Relaxed surfaces of LiY2CuSe4 (R3m)

Miller indices refer to the conventional cell with roughly a = 4.1 Å, c = 38.5 Å. A slab's termination, or an adsorbate's site, needn't be the most stable one. Unless it was free, the lattice is the bulk crystal's, which may come from another functional.

A (11-20) slab (5 Cu, 5 Li, 20 Se and 10 Y atoms), relaxed in r2SCAN:
40
Lattice="7.0537 0 0 2.3512 12.9169 0 0 0 23.4449" pbc="T T F"
Se 6.797 4.789 7.407
Se 2.314 1.726 7.591
Se 2.46 8.075 7.604
Se 6.957 11.141 7.553
Y 4.528 3.329 7.845
Y 4.767 9.606 7.887
Li 0.313 0.262 8.146
Cu 7.563 6.858 8.177
Li 3.54 0.041 9.194
Se 5.759 1.624 9.642
Y 1.026 3.384 9.556
Cu 3.515 7.317 9.631
Y 8.239 9.711 9.575
Se 3.398 4.906 9.71
Se 5.934 7.918 9.721
Se 3.575 11.309 9.683
Li 7.019 0.179 11.722
Se 2.138 1.733 11.722
Y 4.511 3.262 11.722
Se 6.894 4.813 11.722
Cu 7.192 7.174 11.722
Se 2.412 8.042 11.722
Y 4.795 9.704 11.722
Se 7.115 11.271 11.722
Se 3.398 4.906 13.735
Se 5.934 7.918 13.724
Se 5.759 1.624 13.803
Cu 3.515 7.317 13.814
Se 3.575 11.309 13.762
Y 1.026 3.384 13.888
Y 8.239 9.711 13.87
Li 3.54 0.041 14.251
Li 0.313 0.262 15.299
Cu 7.563 6.858 15.268
Y 4.528 3.329 15.599
Y 4.767 9.606 15.558
Se 2.46 8.075 15.841
Se 2.314 1.726 15.854
Se 6.957 11.141 15.892
Se 6.797 4.789 16.038

A (1 0 -1 10) slab (4 Cu, 4 Li, 16 Se and 8 Y atoms), relaxed in r2SCAN with the first 10 atoms held:
32
Lattice="4.0725 0 0 0 17.4658 0 0 0 25.3792" pbc="T T F"
Se 2.036 6.686 10.741
Se 0 3.57 11.988
Y 2.036 1.638 12.156
Se 0 17.064 12.424
Li 2.036 15.22 12.513
Se 0 13.084 12.867
Cu 2.036 7.715 12.984
Y 2.036 11.123 13.062
Se 0 9.06 13.35
Se 2.036 5.944 14.596
Se 0 8.261 7.624
Se 0 4.352 7.991
Y 2.036 6.404 8.004
Cu 2.036 3.312 8.611
Se 2.036 1.067 9.325
Se 2.036 14.691 9.744
Y 0 16.592 9.712
Li 0 12.899 10.166
Cu 0 5.246 10.255
Se 2.036 10.796 10.252
Y 0 8.833 10.357
Y 0 4.012 14.777
Se 2.036 1.954 15.073
Li 0 17.129 15.08
Y 0 13.496 15.562
Se 2.036 15.418 15.621
Cu 0 10.063 15.681
Se 2.036 11.488 15.927
Y 2.036 6.644 17.235
Li 2.036 3.044 17.421
Se 0 8.444 17.469
Se 0 4.491 17.669

A (10-17) slab (4 Cu, 4 Li, 16 Se and 8 Y atoms), relaxed in r2SCAN with the first 16 atoms held:
32
Lattice="4.0725 0 0 -2.0362 15.3156 0 0 0 25.5099" pbc="T T F"
Cu 2.036 7.986 10.624
Se 0 9.249 11.214
Y 2.036 11.331 11.281
Li 0 0.146 11.438
Se 0 13.297 11.423
Se 2.036 1.978 11.664
Y 0 4.034 11.748
Se 2.036 5.966 11.911
Cu 0 9.881 13.599
Se 2.036 11.144 14.188
Y 0 13.226 14.256
Li 2.036 2.041 14.412
Se 2.036 15.192 14.397
Se 0 3.873 14.639
Y 2.036 5.929 14.723
Se 0 7.862 14.885
Se 2.036 7.462 8.174
Se 2.036 11.4 8.4
Cu 0 6.295 8.542
Y 0 9.431 8.483
Se 0 0.105 8.599
Se 0 3.964 8.816
Li 0 13.651 8.808
Y 2.036 1.992 8.921
Cu 2.036 11.736 16.795
Se 0 13.099 17.101
Y 2.036 15.199 17.141
Li 0 3.843 17.352
Se 2.036 1.729 17.457
Se 2.036 5.827 17.583
Y 0 7.954 17.632
Se 2.036 9.743 18.103
